Relaxed structures: amorphous Si87Mg13 oxynitride with 43% N

A learned potential made each cell by melting and quenching, and DFT then relaxed it at 0 K.

A cell of the glass, with its volume free (Mg5N26O34Si34), relaxed in r2SCAN+rVV10:
99
Lattice="10.6393 0 0 0 10.6393 0 0 0 10.6393" pbc="T T T"
O 2.682 2.512 0.234
Si 1.578 3.723 0.172
O 0.826 6.8 0.264
Si 3.644 8.193 0.341
N 7.659 10.071 0.467
O 8.822 5.956 0.589
Si 6.279 2.744 0.781
O 10.144 9.176 0.754
Si 0.939 9.897 0.998
N 4.369 6.941 1.197
N 2.25 8.752 1.485
O 5.558 1.607 1.61
Si 8.733 9.397 1.562
O 1.111 3.922 1.713
Si 1.313 7.192 1.782
O 7.99 7.963 1.885
O 6.776 3.774 1.995
Si 8.963 6.672 2.068
N 0.923 0.099 2.46
N 2.282 6.106 2.707
Si 3.972 6.38 2.726
N 10.526 7.2 2.689
O 9.601 2.122 2.815
O 4.683 4.917 2.879
Si 2.441 10.141 2.99
N 8.935 10.119 3.037
N 3.678 0.475 3.117
Si 5.218 0.989 3.104
Si 1.621 4.563 3.07
O 6.217 10.336 3.228
Si 10.163 0.713 3.314
Si 5.901 3.962 3.446
N 8.653 5.84 3.535
Mg 9.104 3.724 3.652
O 2.592 3.615 3.944
O 0.283 4.779 4.015
Si 7.55 9.904 4.029
O 4.302 7.333 4.079
N 5.657 2.399 4.181
Si 10.21 6.293 4.153
O 2.231 9.088 4.289
Mg 7.112 6.641 4.603
O 6.533 4.774 4.677
O 7.387 8.542 4.892
N 10.419 0.65 4.99
O 7.665 0.5 5.109
Si 3.525 8.384 5.086
O 8.804 2.855 5.541
Si 2.766 3.989 5.512
O 4.565 9.554 5.519
O 2.509 5.581 5.622
Si 9.063 1.168 5.756
N 10.621 6.846 5.761
Si 5.549 2.687 5.936
Mg 1.07 10.139 5.937
O 4.241 3.639 6.063
N 2.611 0.868 6.176
O 1.615 3.359 6.439
Si 4.021 0.122 6.511
Si 1.601 6.625 6.459
N 2.718 7.914 6.545
O 5.352 1.128 6.588
O 8.806 5.239 6.63
Si 8.335 3.691 6.874
Mg 7.033 10.498 6.902
O 8.698 0.793 7.254
Si 2.086 2.03 7.261
N 6.682 3.304 7.257
Si 9.939 6.263 7.315
N 0.965 9.427 7.919
N 0.906 6.202 7.993
N 3.888 9.906 8.012
Si 2.55 8.788 8.088
N 0.771 1.558 8.176
O 9.196 3.308 8.188
O 3.284 2.598 8.259
O 9.072 6.809 8.596
Si 0.465 0.043 8.924
N 6.652 10.222 8.896
Si 10.172 2.326 9.036
Si 6.647 3.478 9.029
Si 4.911 10.347 9.247
O 7.29 4.968 9.314
N 2.842 7.712 9.455
N 9.602 0.779 9.635
Si 1.703 6.367 9.564
O 4.619 1.131 9.848
Si 3.84 2.514 9.756
Si 8.099 6.29 9.798
Si 7.919 0.603 9.865
N 2.448 4.947 10.047
O 7.014 7.492 9.967
N 7.316 2.242 10.111
O 0.159 3.343 10.124
N 5.212 3.59 10.135
Si 6.611 9.028 10.265
O 1.439 10.553 10.27
N 4.922 9.215 10.518
Mg 4.325 5.373 10.601

A cell of the glass, with its volume free (Mg5N26O34Si34), relaxed in r2SCAN+rVV10:
99
Lattice="10.6184 0 0 0 10.6184 0 0 0 10.6184" pbc="T T T"
O 10.307 7.736 0.034
Si 3.518 8.9 0.034
Si 0.624 4.182 0.073
Si 4.535 4.762 0.431
N 6.118 5.48 0.404
Si 9.425 6.42 0.386
Si 8.471 2.885 0.544
O 2.237 8.058 0.661
O 1.879 3.531 0.893
O 0.529 10.059 0.932
N 8.746 1.254 0.988
Si 5.885 10.201 0.957
O 4.949 0.966 1.052
N 10.525 5.282 1.145
Si 0.709 8.399 1.117
N 4.836 8.874 1.196
O 8.238 6.771 1.505
N 8.173 4.063 1.741
Si 7.217 5.478 1.665
N 3.978 4.672 2.096
Mg 10.114 0.922 2.345
O 6.839 10.39 2.289
Si 2.492 3.782 2.43
Si 9.787 4.304 2.442
Si 4.263 1.191 2.534
N 0.299 7.877 2.62
O 2.864 2.132 2.741
O 10.376 2.835 2.688
Si 4.386 8.783 2.941
N 6.346 5.948 3.142
Si 4.477 5.867 3.24
N 3.641 7.302 3.187
O 5.376 2.142 3.256
N 3.798 10.365 3.282
Mg 1.744 6.727 3.424
N 1.625 4.658 3.579
O 9.372 5.33 3.617
Si 10.037 8.61 3.8
O 8.223 8.753 3.841
Si 6.872 9.987 3.83
Mg 2.145 0.611 4.037
N 5.842 8.637 4.008
Si 7.025 7.423 4.063
N 0.022 10.164 4.125
O 6.783 0.68 4.817
Si 5.927 2.139 4.759
Si 6.456 5.053 4.759
O 6.886 3.492 4.922
N 4.759 5.3 4.909
O 9.996 7.475 4.99
Si 9.336 5.967 5.104
Si 1.212 4.707 5.248
N 7.596 6.292 5.292
O 4.614 2.405 5.706
N 2.133 6.176 5.686
Si 0.57 10.087 5.775
N 1.568 0.764 5.926
O 1.878 3.389 5.904
N 10.315 5.015 6.062
O 1.562 8.752 6.125
Si 3.793 5.847 6.215
Si 1.539 2.11 6.832
O 4.504 7.215 6.791
Si 1.428 7.296 6.823
O 9.918 9.839 6.753
Si 4.181 2.964 7.208
N 3.714 4.652 7.487
O 0.156 2.44 7.632
O 10.546 7.378 7.601
O 5.957 9.358 7.719
O 2.884 2.147 7.854
O 5.471 2.352 7.985
Mg 10 5.328 8.129
O 2.247 6.793 8.149
Si 5.056 8.001 8.087
Si 10.065 8.909 8.074
O 6.484 4.634 8.555
O 8.606 8.816 8.675
Si 2.766 5.394 8.798
O 9.09 0.84 8.948
Si 7.042 8.943 8.922
N 6.383 7.359 8.964
O 0.642 9.532 8.961
Si 10.254 1.971 9.09
O 1.274 4.724 9.229
O 3.942 8.34 9.186
Si 5.981 3.22 9.277
Si 6.978 5.872 9.507
N 8.662 5.868 9.617
O 1.004 1.386 9.776
Mg 3.411 1.718 9.913
N 7.26 2.443 10.016
N 9.9 3.282 10.112
Si 1.315 10.457 10.118
Si 7.956 0.857 10.177
N 4.555 3.34 10.182
O 3.537 5.75 10.165
N 6.882 10.127 10.184
N 2.942 10.442 10.315

A cell of the glass, with its volume free (Mg5N26O34Si34), relaxed in r2SCAN+rVV10:
99
Lattice="10.5533 0 0 0 10.5533 0 0 0 10.5533" pbc="T T T"
N 6.969 5.725 0.311
Si 7.16 7.413 0.29
Si 0.96 10.085 0.34
Si 5.495 9.777 0.388
O 9.972 0.061 0.507
Si 7.292 1.824 0.528
N 6.18 3.075 0.532
Si 1.872 7.4 0.49
O 1.044 2.25 0.684
N 7.035 0.048 0.814
N 0.853 6.055 0.939
Si 8.602 9.825 1.026
Mg 4.386 3.104 1.423
O 3.519 1.173 1.487
Si 9.166 3.684 1.558
O 8.441 2.235 1.654
O 1.891 9.708 1.664
O 2.838 6.988 1.806
O 7.258 7.488 1.944
O 4.627 9.496 1.875
Si 7.103 5.792 2.104
Si 1.21 2.877 2.165
O 8.389 4.871 2.321
Si 1.848 5.706 2.321
N 2.506 4.023 2.438
Si 3.248 10.344 2.365
O 10.465 3.725 2.543
O 8.986 9.533 2.584
O 1.299 1.684 3.205
Mg 5.554 7.882 3.203
N 6.04 5.863 3.34
O 4.924 3.46 3.444
Si 3.408 3.749 3.928
N 1.457 6.087 3.934
O 9.536 7.361 3.932
N 2.95 0.004 4.041
Si 8.731 8.778 4
O 7.093 8.669 4.228
N 3.911 7.987 4.362
Si 2 1.317 4.612
Si 5.538 4.923 4.593
O 3.742 5.191 4.635
Si 0.258 6.923 4.801
Si 2.717 6.963 4.847
O 5.381 10.201 4.815
Si 3.941 9.529 5.028
N 2.972 2.664 5.153
O 7.238 1.008 5.348
O 1.335 8.08 5.273
Si 6.931 9.92 5.436
N 8.885 9.54 5.494
N 6.393 3.888 5.682
O 0.858 1.256 5.754
O 5.392 6.057 5.988
Si 6.681 2.27 6.138
O 10.405 6.251 6.236
O 2.82 6.649 6.531
O 3.546 9.626 6.614
O 5.139 1.831 6.848
Si 3.64 2.658 6.774
O 6.463 9.304 6.909
Si 4.14 5.791 7.02
Mg 6.464 7.374 6.997
Si 9.603 9.737 6.997
Mg 2.007 8.579 7.105
N 7.97 2.805 7.2
Si 7.256 4.393 7.193
N 7.911 5.945 7.197
Si 1.066 1.056 7.396
Si 9.419 6.494 7.489
N 0.633 9.977 7.535
O 2.625 1.628 7.574
N 3.678 4.221 7.554
Mg 4.97 10.428 7.734
O 8.646 0.254 7.757
O 9.345 8.231 7.874
O 4.805 6.842 8.16
Si 8.821 1.782 8.268
N 0.006 2.027 8.441
O 6.333 4.356 8.544
N 10.115 6.369 9.061
Si 3.229 4.113 9.308
N 1.498 4.301 9.425
Si 9.861 7.978 9.562
O 8.094 1.819 9.681
N 4.644 0.046 9.768
Si 0.489 2.925 9.823
Si 4.506 6.904 9.794
O 2.979 7.492 9.833
O 1.974 0.361 9.94
N 3.587 2.689 10.005
Si 6.042 4.455 10.135
Si 0.244 5.248 10.127
N 4.389 5.207 10.176
Si 3.434 1.098 10.282
N 0.726 8.5 10.331
N 5.664 8.087 10.381
N 9.758 3.939 10.496
N 8.52 8.41 10.493

A cell of the glass, with its volume free (Mg5N26O36Si35), relaxed in r2SCAN+rVV10:
102
Lattice="10.6473 0 0 0 10.6473 0 0 0 10.6473" pbc="T T T"
O 8.877 4.119 0.203
Si 3.423 8.512 0.551
Si 6.098 9.589 0.556
N 8.595 1.384 0.916
Mg 3.636 5.528 0.915
Si 3.9 0.856 1.046
N 2.898 10.083 0.975
N 5.51 0.429 1.085
O 5.639 5.506 1.054
O 9.569 6.367 1.271
O 3.386 3.932 1.836
N 3.455 7.4 1.784
O 6.57 8.633 1.787
Mg 6.872 1.536 2.033
O 0.555 0.42 2.106
Si 9.582 0.758 2.07
Si 2.05 10.49 2.401
N 7.124 3.629 2.542
Si 6.262 5.178 2.492
O 8.902 9.948 2.456
N 3.117 1.301 2.649
Si 10.02 6.227 2.793
Si 2.745 2.998 2.903
O 0.974 6.385 3.028
O 7.092 6.489 3.023
O 1.159 3.179 3.087
Si 6.493 8.018 3.258
N 9.192 1.823 3.396
Si 3.59 7.812 3.425
Si 8.575 3.462 3.485
N 9.733 4.667 3.458
O 9.564 7.571 3.581
N 2.265 9.223 3.597
Si 9.12 9.092 3.807
N 5.322 4.717 3.881
Si 6.274 3.339 4.106
N 5.089 8.218 4.123
N 5.899 1.693 4.253
Si 0.355 3.835 4.325
O 7.568 8.782 4.338
N 3.165 6.368 4.401
O 3.255 3.37 4.492
Si 1.509 6.43 4.57
Mg 3.923 1.151 4.672
N 10.26 10.075 4.701
Si 3.955 4.912 4.844
Si 9.718 1.122 4.891
N 7.72 3.662 4.99
Si 1.21 9.43 4.971
O 1.023 5.017 5.238
N 10.609 2.552 5.414
O 8.311 0.777 5.643
N 1.032 7.78 5.553
Si 6.743 1.17 5.662
O 1.93 0.023 5.783
Mg 6.246 8.484 5.918
O 5.951 10.407 6.064
O 4.288 4.838 6.44
O 3.868 0.858 6.682
Si 7.608 3.657 6.667
N 6.586 2.314 6.919
Si 10.51 2.758 7.127
Si 0.514 7.336 7.11
O 9.591 6.823 7.194
Si 2.143 0.85 7.299
O 6.784 4.93 7.33
O 9.019 3.391 7.4
Si 4.888 10.448 7.37
N 0.383 1.15 7.518
O 4.537 8.834 7.523
O 0.767 3.919 7.738
N 7.412 8.548 7.726
Si 5.171 4.924 7.837
O 1.574 6.283 7.753
O 0.516 8.663 8.014
O 2.579 2.236 8.116
Si 8.39 7.292 8.189
O 2.539 10.327 8.378
O 8.761 0.16 8.511
N 5.919 0.366 8.604
Si 6.15 2.126 8.552
Si 1.282 5.023 8.748
N 4.884 6.327 8.748
Si 7.402 9.965 8.73
N 4.951 3.407 8.756
Si 10.236 0.678 8.946
Si 4.245 7.876 8.897
Si 1.54 9.287 9.12
Si 3.388 2.966 9.282
O 10.067 2.166 9.608
O 7.333 2.53 9.556
O 2.584 4.421 9.59
N 8.237 6.507 9.612
N 2.631 8.088 9.687
O 0.205 5.53 9.826
O 0.435 10.257 9.877
Mg 6.302 6.692 10.308
O 7.439 9.555 10.293
Si 8.706 2.56 10.427
N 4.992 8.545 10.351
Si 9.372 5.612 10.494
O 3.491 1.962 10.559

A cell of the glass, with its volume free (Mg5N26O34Si34), relaxed in r2SCAN+rVV10:
99
Lattice="10.7935 0 0 0 10.7935 0 0 0 10.7935" pbc="T T T"
N 5.013 0.485 0.156
N 2.01 4.355 0.326
N 5.623 8.482 0.332
O 7.242 4.968 0.482
Si 6.169 10.031 0.467
Mg 5.112 2.335 0.643
O 9.4 7.862 0.571
Si 10.535 8.948 0.775
O 10.431 2.763 0.916
N 9.964 10.545 1.111
Si 10.148 1.38 1.747
N 6.63 2.788 1.811
N 7.03 10.477 1.892
Si 7.299 4.285 1.984
Si 2.371 4.693 1.957
O 2.095 6.268 2.108
O 0.733 8.531 2.101
Si 8.696 10.333 2.296
O 8.862 4.656 2.353
Si 7.032 1.32 2.483
O 3.907 4.443 2.485
N 8.742 1.293 2.738
O 0.653 1.206 2.784
O 1.422 3.788 2.881
O 6.383 5.257 2.909
Si 1.164 7.215 3.012
O 5.528 1.071 3.398
O 10.601 6.333 3.366
N 9.256 9.301 3.476
Si 1.362 2.382 3.679
Si 4.976 4.973 3.658
Si 9.373 5.398 3.691
Mg 0.486 9.67 3.866
N 2.816 1.734 4.188
Si 4.432 2.017 4.233
N 1.927 7.841 4.337
N 4.642 6.472 4.444
O 6.722 8.467 4.441
N 5.074 3.565 4.644
Si 8.248 9.192 4.784
O 0.333 2.778 4.879
Mg 5.74 10.373 4.897
N 8.532 5.193 5.013
Si 3.257 7.309 5.15
Si 5.735 7.502 5.3
N 7.664 10.637 5.415
O 1.093 10.232 5.617
O 4.938 1.352 5.746
O 8.995 8.173 5.811
N 4.419 8.593 5.848
N 7.48 2.635 5.922
Mg 2.349 0.953 6.023
Si 5.793 2.821 6.033
Si 8.329 4.122 6.25
Si 8.168 1.103 6.379
Si 10.752 2.703 6.46
O 2.98 6.359 6.487
O 9.789 1.376 6.571
O 6.496 6.917 6.58
O 1.498 2.583 7.088
N 9.845 3.977 7.088
Si 1.003 9.783 7.175
O 5.072 3.335 7.362
O 7.317 4.665 7.425
Si 9.076 8.251 7.416
O 0.637 6.098 7.452
Si 4.187 8.893 7.552
Si 2.043 6.799 7.724
N 2.256 8.593 7.716
O 10.425 9.09 7.714
Si 7.27 6.22 7.819
O 7.5 0.844 7.858
O 7.69 8.966 7.93
N 1.661 0.237 7.993
N 8.951 6.647 8.063
Si 10.17 5.324 8.163
N 5.082 10.245 8.205
O 4.589 7.679 8.525
Si 6.886 10.284 8.496
Si 1.797 1.746 8.55
Si 4.257 3.244 8.715
O 3.201 4.476 8.763
N 3.467 1.789 9.075
N 6.573 6.332 9.34
N 2.248 6.846 9.457
Si 4.155 0.183 9.565
O 0.801 2.467 9.551
Si 2.096 8.584 9.558
N 10.265 4.894 9.8
O 5.426 3.554 9.892
Si 5.275 7.394 10.011
O 3.137 9.733 9.964
O 7.266 10.335 10.045
Si 2.947 5.435 10.106
Si 5.936 5.088 10.296
O 0.744 8.966 10.287
Mg 8.799 6.299 10.479
Si 0.397 3.687 10.554
N 4.494 5.909 10.689

A cell of the glass, with its volume free (Mg6N26O35Si34), relaxed in r2SCAN+rVV10:
101
Lattice="10.9115 0 0 0 10.9115 0 0 0 10.9115" pbc="T T T"
O 7.503 3.252 0.037
O 4.552 7.734 0.003
Si 2.972 8.173 0.007
Si 9.029 6.048 0.153
N 3.504 9.923 0.244
N 1.304 0.889 0.257
Si 8.218 1.872 0.342
Si 8.367 8.843 0.717
N 6.645 9.428 0.764
Si 5.002 9.017 0.983
O 8.499 7.315 1.087
Si 0.178 1.718 1.243
Si 2.322 10.876 1.225
O 2.385 7.358 1.348
O 9.35 4.959 1.431
Mg 0.601 5.411 1.367
O 9.548 9.696 1.383
O 0.686 3.204 1.802
O 8.057 1.699 1.946
N 1.427 9.655 2.053
O 2.872 1.045 2.38
N 4.233 8.924 2.536
N 10.581 0.824 2.611
Si 2.518 8.421 2.624
Si 10.666 9.947 2.577
Si 8.821 4.864 2.979
Si 9.162 1.633 3.136
O 7.199 4.734 3.23
Si 0.492 3.626 3.449
N 1.01 5.241 3.382
O 5.722 0.128 3.502
N 9.609 3.378 3.581
O 9.219 6.276 3.646
N 10.202 9.056 3.882
Si 5.111 9.561 3.854
Si 2.534 1.285 3.973
O 6.475 8.705 3.972
N 2.192 7.892 4.211
N 1.236 2.384 4.413
N 8.495 0.87 4.453
Si 9.679 7.6 4.531
O 2.097 10.719 4.492
Si 6.824 0.65 4.617
Si 6.393 4.959 4.625
Si 1.418 6.332 4.635
O 4.974 4.169 4.703
O 3.827 1.793 4.806
O 6.445 2.213 4.909
N 5.916 6.46 5.17
Si 2.516 9.32 5.217
O 4.148 9.43 5.177
Si 6.892 7.877 5.29
Si 4.978 2.72 5.415
Mg 8.521 2.752 5.478
N 0.066 6.949 5.498
Mg 9.207 10.093 5.464
N 8.478 7.99 5.638
O 2.311 5.489 5.707
O 7.539 4.445 5.772
Si 0.53 1.877 5.912
O 6.594 10.699 5.91
O 10.838 0.281 6.002
O 10.25 2.838 6.414
O 1.86 9.479 6.733
Si 5.417 6.67 6.82
O 6.016 8.203 6.767
N 1.774 1.432 7.033
O 5.174 2.821 7.006
Si 10.599 6.586 7.071
Si 0.998 10.815 7.237
Si 7.865 5.043 7.325
Si 2.587 5.539 7.308
N 9.422 5.531 7.441
O 3.925 6.531 7.405
Mg 6.869 9.765 7.456
O 8.804 10.005 7.457
O 6.469 5.797 7.677
N 2.992 4.041 7.967
N 1.117 6.148 7.987
Mg 10.136 3.76 8.214
O 7.89 3.649 8.275
Si 2.185 2.52 8.359
Si 4.469 3.218 8.446
O 10.463 8.012 8.382
Si 9.678 9.533 8.699
N 0.141 10.66 8.769
N 3.613 1.901 9.09
N 0.682 2.668 9.112
O 5.864 10.136 9.07
O 5.537 3.967 9.4
Si 0.613 7.023 9.382
Mg 4.202 0.121 9.508
Si 7.132 4.23 9.73
O 1.926 7.954 9.746
Si 0.234 1.201 9.808
N 7.858 5.669 9.998
N 8.508 9.344 9.951
Si 7.028 10.218 10.178
O 7.298 0.867 10.38
N 10.705 6.332 10.64
N 9.866 1.68 10.902
